Relaxed crystal structures

NbIrSi (F-43m), relaxed in PBE:
{"group": "F-43m", "cell": {"a": 5.944}, "sites": [["Nb", "4a", 0, 0, 0], ["Ir", "4c", 0.25, 0.25, 0.25], ["Si", "4b", 0.5, 0.5, 0.5]]}

NbPtBe (Pnma), relaxed in r2SCAN:
{"group": "Pnma", "cell": {"a": 6.385, "b": 3.55, "c": 7.197}, "sites": [["Nb", "4c", 0.0205, 0.25, 0.1682], ["Pt", "4c", 0.1508, 0.25, 0.5685], ["Be", "4c", 0.2758, 0.25, 0.8736]]}

NbIrBe (Pnma), relaxed in r2SCAN:
{"group": "Pnma", "cell": {"a": 6.15, "b": 3.633, "c": 7.205}, "sites": [["Nb", "4c", 0.0219, 0.25, 0.1829], ["Ir", "4c", 0.1595, 0.25, 0.5664], ["Be", "4c", 0.2804, 0.25, 0.8758]]}

NbIrBe (P-62m), relaxed in r2SCAN:
{"group": "P-62m", "cell": {"a": 6.332, "c": 3.448}, "sites": [["Nb", "3g", 0.5823, 0, 0.5], ["Ir", "3f", 0.2496, 0, 0], ["Be", "2c", "1/3", "2/3", 0], ["Be", "1b", 0, 0, 0.5]]}

NbRhBe (P-62m), relaxed in r2SCAN:
{"group": "P-62m", "cell": {"a": 6.392, "c": 3.345}, "sites": [["Nb", "3g", 0.5868, 0, 0.5], ["Rh", "3f", 0.2479, 0, 0], ["Be", "2c", "1/3", "2/3", 0], ["Be", "1b", 0, 0, 0.5]]}

NbPtBe (P-62m), relaxed in r2SCAN:
{"group": "P-62m", "cell": {"a": 6.213, "c": 3.683}, "sites": [["Nb", "3g", 0.58, 0, 0.5], ["Pt", "3f", 0.2535, 0, 0], ["Be", "2c", "1/3", "2/3", 0], ["Be", "1b", 0, 0, 0.5]]}
